Relaxed crystal structures

BaAl4O7 (Pnma), relaxed in r2SCAN+rVV10:
{"group": "Pnma", "cell": {"a": 10.216, "b": 12.746, "c": 4.847}, "sites": [["Ba", "4c", 0.1607, 0.25, 0.2398], ["Al", "8d", 0.0914, 0.6322, 0.3011], ["Al", "8d", 0.1567, 0.0019, 0.8046], ["O", "4c", 0.3364, 0.25, 0.7108], ["O", "8d", 0.0718, 0.1189, 0.7912], ["O", "8d", 0.1071, 0.6152, 0.6576], ["O", "8d", 0.1859, 0.5268, 0.1582]]}

BaGa4O7 (C2/c), relaxed in r2SCAN+rVV10:
{"group": "C2/c", "cell": {"a": 13.606, "b": 9.376, "c": 5.763, "beta": 104.46}, "sites": [["Ba", "4e", 0, 0.8082, 0.25], ["Ga", "8f", 0.1735, 0.0877, 0.2934], ["Ga", "8f", 0.1213, 0.4365, 0.2797], ["O", "4e", 0, 0.5232, 0.25], ["O", "8f", 0.1219, 0.0374, 0.5457], ["O", "8f", 0.1278, 0.2593, 0.1664], ["O", "8f", 0.1858, 0.438, 0.6093]]}

BaB4O7 (Pnma), relaxed in r2SCAN+rVV10:
{"group": "Pnma", "cell": {"a": 8.991, "b": 10.959, "c": 4.294}, "sites": [["Ba", "4c", 0.1477, 0.25, 0.2703], ["B", "8d", 0.0893, 0.6264, 0.2953], ["B", "8d", 0.1576, 0.0006, 0.7804], ["O", "4c", 0.3653, 0.25, 0.715], ["O", "8d", 0.0638, 0.1053, 0.7955], ["O", "8d", 0.1079, 0.6062, 0.628], ["O", "8d", 0.195, 0.5372, 0.1251]]}

SnB4O7 (Pmn21), relaxed in r2SCAN+rVV10:
{"group": "Pmn2_1", "cell": {"a": 10.831, "b": 4.436, "c": 4.223}, "sites": [["Sn", "2a", 0, 0.326, 0], ["B", "4b", 0.3776, 0.1722, 0.9501], ["B", "4b", 0.2489, 0.6764, 0.9205], ["O", "2a", 0, 0.7298, 0.3403], ["O", "4b", 0.3576, 0.8582, 0.8686], ["O", "4b", 0.3623, 0.2256, 0.2814], ["O", "4b", 0.2198, 0.63, 0.2754]]}

Si4O7S (P1), relaxed in r2SCAN+rVV10:
{"group": "P1", "cell": {"a": 4.938, "b": 5.31, "c": 6.899, "alpha": 93.83, "beta": 90.42, "gamma": 89.78}, "sites": [["Si", "1a", 0.303, 0.315, 0.992], ["Si", "1a", 0.6834, 0.7009, 0.4918], ["Si", "1a", 0.1778, 0.7688, 0.2481], ["Si", "1a", 0.7996, 0.2224, 0.7394], ["S", "1a", 0.213, 0.1636, 0.2591], ["O", "1a", 0.7395, 0.9552, 0.6256], ["O", "1a", 0.3687, 0.6894, 0.4265], ["O", "1a", 0.6114, 0.2565, 0.9303], ["O", "1a", 0.2617, 0.6179, 0.0449], ["O", "1a", 0.7489, 0.4558, 0.6077], ["O", "1a", 0.1121, 0.2215, 0.8113], ["O", "1a", 0.8684, 0.7001, 0.2987]]}

P4O7S (Cm), relaxed in r2SCAN+rVV10:
{"group": "Cm", "cell": {"a": 10.631, "b": 7.378, "c": 7.834, "beta": 136.55}, "sites": [["P", "2a", 0.2299, 0, 0.175], ["P", "2a", 0.9758, 0, 0.1992], ["P", "4b", 0.8926, 0.1998, 0.8078], ["S", "2a", 0.956, 0, 0.4189], ["O", "2a", 0.1828, 0, 0.3293], ["O", "2a", 0.4233, 0, 0.3282], ["O", "2a", 0.8208, 0, 0.6761], ["O", "4b", 0.1165, 0.1693, -0.0042], ["O", "4b", 0.8892, 0.1695, 0.0151]]}

Si4O7S (R3m), relaxed in r2SCAN+rVV10:
{"group": "R3m", "cell": {"a": 14.117, "c": 14.217}, "sites": [["Si", "18c", 0.2342, 0.2268, 0.1151], ["Si", "18c", 0.2116, 0.2145, 0.9003], ["S", "9b", 0.1327, 0.2654, 0.1964], ["O", "9b", 0.1946, 0.0973, 0.1198], ["O", "18c", 0.2425, 0.2622, 0.0061], ["O", "18c", 0.3539, 0.2978, 0.1607], ["O", "9b", 0.0813, 0.1626, 0.8849], ["O", "9b", 0.244, 0.122, 0.8823]]}

P4O7S (P21/m), relaxed in r2SCAN+rVV10:
{"group": "P2_1/m", "cell": {"a": 9.495, "b": 4.926, "c": 7.006, "beta": 92.15}, "sites": [["P", "2e", 0.2303, 0.25, 0.3088], ["P", "2e", 0.2288, 0.75, 0.8119], ["P", "2e", 0.0788, 0.75, 0.1835], ["P", "2e", 0.3813, 0.25, 0.7021], ["S", "2e", 0.5752, 0.25, 0.6353], ["O", "2e", 0.9343, 0.75, 0.1013], ["O", "4f", 0.1109, 0.0009, 0.3171], ["O", "2e", 0.2012, 0.75, 0.0404], ["O", "4f", 0.3463, -0.0022, 0.8299], ["O", "2e", 0.2576, 0.25, 0.5442]]}

P4O7S (Pmc21), relaxed in r2SCAN+rVV10:
{"group": "Pmc2_1", "cell": {"a": 4.926, "b": 7.115, "c": 9.554}, "sites": [["P", "2a", 0, 0.0735, 0.2241], ["P", "2b", 0.5, 0.5767, 0.2198], ["P", "2b", 0.5, 0.9514, 0.076], ["P", "2a", 0, 0.4502, 0.3697], ["S", "2a", 0, 0.3492, 0.5553], ["O", "2b", 0.5, 0.881, 0.9323], ["O", "4c", 0.2501, 0.0831, 0.1091], ["O", "2b", 0.5, 0.8079, 0.2031], ["O", "4c", 0.253, 0.5792, 0.3415], ["O", "2a", 0, 0.303, 0.247]]}

P4O7S (P1), relaxed in r2SCAN+rVV10:
{"group": "P1", "cell": {"a": 4.797, "b": 4.979, "c": 8.206, "alpha": 81.84, "beta": 87.83, "gamma": 112.23}, "sites": [["P", "1a", 0.855, 0.689, 0.15], ["P", "1a", 0.8785, -0.011, 0.825], ["P", "1a", 1.0329, 0.577, 0.6523], ["P", "1a", 0.3183, 0.544, 0.3566], ["O", "1a", 0.9882, 0.9776, 0.014], ["O", "1a", 0.3067, 0.7199, 0.5116], ["O", "1a", 0.1557, 0.7148, 0.2275], ["O", "1a", 1.1143, 0.3361, 0.7663], ["O", "1a", 0.1049, 0.8397, 0.7515], ["O", "1a", 0.67, 0.7702, 0.2874], ["S", "1a", 0.6076, 0.3496, 0.0654], ["O", "1a", 0.7344, 0.457, 0.5929]]}

SnB4O7 (P21212), relaxed in r2SCAN+rVV10:
{"group": "P2_12_12", "cell": {"a": 7.429, "b": 7.588, "c": 4.181}, "sites": [["Sn", "2a", 0, 0, 0.3134], ["B", "4c", 0.8925, 0.6138, 0.8325], ["B", "4c", 0.1738, 0.6535, 0.1514], ["O", "2b", 0, 0.5, 0.6389], ["O", "4c", 1.0073, 0.7143, 0.0635], ["O", "4c", 0.2397, 0.4993, 0.0269], ["O", "4c", 0.2804, 0.7612, 0.3379]]}

GeB4O7 (P21212), relaxed in r2SCAN+rVV10:
{"group": "P2_12_12", "cell": {"a": 7.279, "b": 7.474, "c": 4.082}, "sites": [["Ge", "2a", 0, 0, 0.2488], ["B", "4c", 0.1089, 0.3828, 0.8144], ["B", "4c", 0.1732, 0.6519, 0.1599], ["O", "2b", 0, 0.5, 0.6188], ["O", "4c", 0.0078, 0.7183, 0.053], ["O", "4c", 0.2213, 0.2576, 0.6409], ["O", "4c", 0.2437, 0.498, 0.0219]]}

GeB4O7 (Pmn21), relaxed in r2SCAN:
{"group": "Pmn2_1", "cell": {"a": 10.705, "b": 4.404, "c": 4.212}, "sites": [["Ge", "2a", 0, 0.3254, 0.074], ["B", "4b", 0.3773, 0.1724, 0.9542], ["B", "4b", 0.2496, 0.6736, 0.9208], ["O", "2a", 0, 0.714, 0.3467], ["O", "4b", 0.365, 0.8509, 0.8682], ["O", "4b", 0.3588, 0.2129, 0.2827], ["O", "4b", 0.2215, 0.6344, 0.2767]]}

P4O7S (Pmn21), relaxed in r2SCAN+rVV10:
{"group": "Pmn2_1", "cell": {"a": 4.928, "b": 9.472, "c": 7.141}, "sites": [["P", "2a", 0, 0.0063, 0.0735], ["P", "2a", 0, 0.1424, 0.4464], ["S", "2a", 0, 0.3281, 0.346], ["O", "4b", 0.2511, 0.1113, 0.5755], ["O", "2a", 0, 0.0161, 0.303], ["P", "2a", 0, 0.4989, 0.9192], ["P", "2a", 0, 0.6522, 0.5437], ["O", "2a", 0, 0.7976, 0.6147], ["O", "4b", 0.2511, 0.621, 0.4121], ["O", "2a", 0, 0.5257, 0.6891]]}
